Relaxed point defects in BiCuS2 (Pnma)

Each is one defect in a periodic cell, named by the atoms that it adds and removes. Nearby atoms may have rearranged, and its site needn't be the most stable one. Unless it was free, the lattice is the bulk crystal's, which may come from another functional.

Bi in place of one S atom (Bi17Cu16S31, charge -1), relaxed in r2SCAN+rVV10:
64
Lattice="6.1798 -7.7811 0 6.1798 7.7811 0 0 0 14.3628" pbc="T T T"
Bi 1.248 0.968 0.746
Bi 7.556 -2.957 0.836
Bi 7.67 0.97 0.815
Bi 7.557 4.894 0.838
S 3.93 -3.025 1.318
S 10.11 -2.821 1.323
S 10.124 0.966 1.455
Bi 4.001 0.959 1.7
Cu 4.594 -4.879 2.502
S 6.87 -4.873 2.549
Cu 10.778 -0.979 2.506
Cu 4.773 -1.442 2.628
S 6.996 -1.026 2.567
S 6.997 2.967 2.569
Cu 4.77 3.353 2.623
S 6.873 6.813 2.553
S 10.006 -0.979 4.631
S 10.007 2.918 4.629
Cu 7.718 -4.87 4.668
Cu 1.544 -1.001 4.672
S 3.837 -1.033 4.654
Cu 7.731 -1.008 4.735
Cu 7.732 2.899 4.74
S 3.833 2.974 4.654
S 0.876 0.964 5.737
S 7.026 0.955 5.746
S 7.021 -2.941 5.775
S 7.023 4.861 5.769
Bi 4.521 0.968 6.333
Bi 10.712 0.969 6.316
Bi 4.498 -2.955 6.369
Bi 4.501 4.889 6.367
Bi 7.867 -4.864 8.037
Bi 1.683 -0.965 8.036
Bi 7.852 -0.973 8.04
Bi 7.852 2.921 8.038
S 5.342 -4.865 8.562
S 5.32 -0.938 8.592
S 11.519 -0.945 8.564
S 5.321 2.91 8.59
Cu 4.621 -2.905 9.602
Cu 10.81 0.998 9.616
Cu 4.629 4.895 9.609
S 2.345 -2.925 9.732
S 8.531 -2.908 9.733
Cu 4.616 0.998 9.682
S 8.53 0.975 9.738
S 2.331 0.975 9.76
S 5.445 -6.809 11.731
S 5.432 -2.971 11.708
S 5.431 4.913 11.718
S 5.418 0.977 11.826
Cu 7.704 -2.911 11.872
Cu 1.543 0.991 11.926
Cu 7.704 0.996 11.867
Cu 7.703 4.891 11.873
S 8.433 -4.833 12.917
S 2.251 -0.983 12.917
S 8.397 -0.953 12.921
S 8.399 2.919 12.926
Bi 4.776 -4.835 13.388
Bi 10.952 -0.998 13.391
Bi 4.77 -0.913 13.605
Bi 4.768 2.856 13.62

Bi in place of one Cu atom (Bi17Cu15S32, charge +2), relaxed in r2SCAN+rVV10:
64
Lattice="6.1798 -7.7811 0 6.1798 7.7811 0 0 0 14.3628" pbc="T T T"
Bi 7.522 -2.891 0.819
Bi 1.349 0.931 0.823
Bi 7.655 0.915 0.782
Bi 7.658 4.91 0.782
S 10.09 -2.649 1.247
S 3.911 0.694 1.253
S 3.986 -2.959 1.373
S 10.166 1.001 1.367
Cu 4.75 -4.88 2.416
Cu 4.68 -1.098 2.508
Cu 10.845 -0.87 2.509
S 7.049 -4.868 2.57
S 6.958 -0.973 2.56
S 7.078 2.916 2.596
S 6.946 6.797 2.56
Bi 4.415 2.916 2.688
S 3.867 -4.866 4.54
S 10.013 -1.012 4.617
S 3.842 -0.938 4.615
Cu 1.56 -0.995 4.714
Cu 7.733 -1.004 4.721
Cu 7.53 -4.888 4.789
Cu 7.778 2.91 4.767
S 3.604 2.918 5.193
S 6.965 -2.898 5.772
S 0.787 0.918 5.767
S 7.073 0.958 5.782
S 7.071 4.861 5.793
Bi 4.45 -2.939 6.271
Bi 10.632 0.984 6.27
Bi 4.606 0.807 6.541
Bi 4.601 5.023 6.543
Bi 7.806 -4.861 8.033
Bi 7.887 -0.994 8.08
Bi 1.714 -0.941 8.075
Bi 7.879 2.919 8.073
S 5.281 -4.855 8.539
S 11.548 -0.936 8.643
S 5.359 2.932 8.62
S 5.365 -0.993 8.656
Cu 4.592 -2.935 9.598
Cu 4.627 0.997 9.631
Cu 10.786 1.017 9.593
Cu 4.628 4.888 9.634
S 2.332 -2.9 9.757
S 8.535 -2.94 9.762
S 2.353 1 9.764
S 8.523 0.957 9.761
S 5.452 -6.774 11.702
S 5.451 -2.953 11.701
S 5.44 0.966 11.748
S 5.437 4.873 11.751
Cu 7.718 -2.901 11.893
Cu 1.539 1.005 11.899
Cu 7.714 1.003 11.889
Cu 7.71 4.883 11.884
S 2.222 -0.975 12.927
S 8.402 -0.945 12.927
S 8.413 2.934 12.922
S 8.413 -4.847 12.957
Bi 4.769 -4.861 13.418
Bi 4.778 -1.037 13.383
Bi 10.957 -0.903 13.385
Bi 4.772 2.916 13.358

Bi in place of one Cu atom (Bi17Cu15S32, charge +1, atomic moments summing to 0.7 μB), loosely relaxed in r2SCAN+rVV10:
64
Lattice="6.1798 -7.7811 0 6.1798 7.7811 0 0 0 14.3628" pbc="T T T"
Bi 7.505 -2.897 0.804
Bi 1.315 0.933 0.801
Bi 7.606 0.916 0.781
Bi 7.604 4.905 0.78
S 10.139 -2.672 1.222
S 3.956 0.716 1.223
S 10.16 0.999 1.344
S 3.98 -2.96 1.355
Cu 4.742 -4.884 2.406
Cu 4.662 -1.097 2.491
Cu 10.84 -0.872 2.487
S 7.045 -4.869 2.579
S 6.946 -0.984 2.564
S 7.022 2.914 2.619
S 6.942 6.806 2.564
Bi 4.397 2.922 2.674
S 10.041 2.912 4.531
S 10.02 -1.022 4.604
S 3.841 -0.928 4.606
Cu 1.56 -0.995 4.711
Cu 7.739 -1.003 4.712
Cu 7.536 -4.89 4.794
Cu 7.772 2.905 4.768
S 3.611 2.924 5.214
S 6.975 -2.896 5.776
S 0.794 0.918 5.776
S 7.089 0.954 5.801
S 7.084 4.863 5.811
Bi 4.451 -2.938 6.259
Bi 10.631 0.978 6.257
Bi 4.615 0.81 6.536
Bi 4.615 5.024 6.536
Bi 7.801 -4.859 8.032
Bi 7.893 -0.994 8.093
Bi 1.708 -0.944 8.092
Bi 7.881 2.922 8.085
S 5.269 -4.853 8.511
S 5.364 -0.998 8.648
S 11.54 -0.931 8.631
S 5.361 2.934 8.61
Cu 4.591 -2.937 9.594
Cu 4.628 0.997 9.622
Cu 10.783 1.025 9.586
Cu 4.629 4.889 9.626
S 2.332 -2.899 9.775
S 8.537 -2.945 9.769
S 2.355 1.004 9.769
S 8.524 0.957 9.775
S 5.451 -6.761 11.687
S 5.462 -2.971 11.686
S 5.443 0.96 11.735
S 5.442 4.884 11.739
Cu 7.729 -2.905 11.905
Cu 1.537 1.003 11.902
Cu 7.718 1.004 11.907
Cu 7.716 4.886 11.91
S 8.41 -4.854 12.978
S 2.216 -0.97 12.958
S 8.397 -0.944 12.954
S 8.396 2.934 12.954
Bi 4.79 -4.859 13.446
Bi 4.808 -1.051 13.388
Bi 10.988 -0.89 13.397
Bi 4.811 2.924 13.358
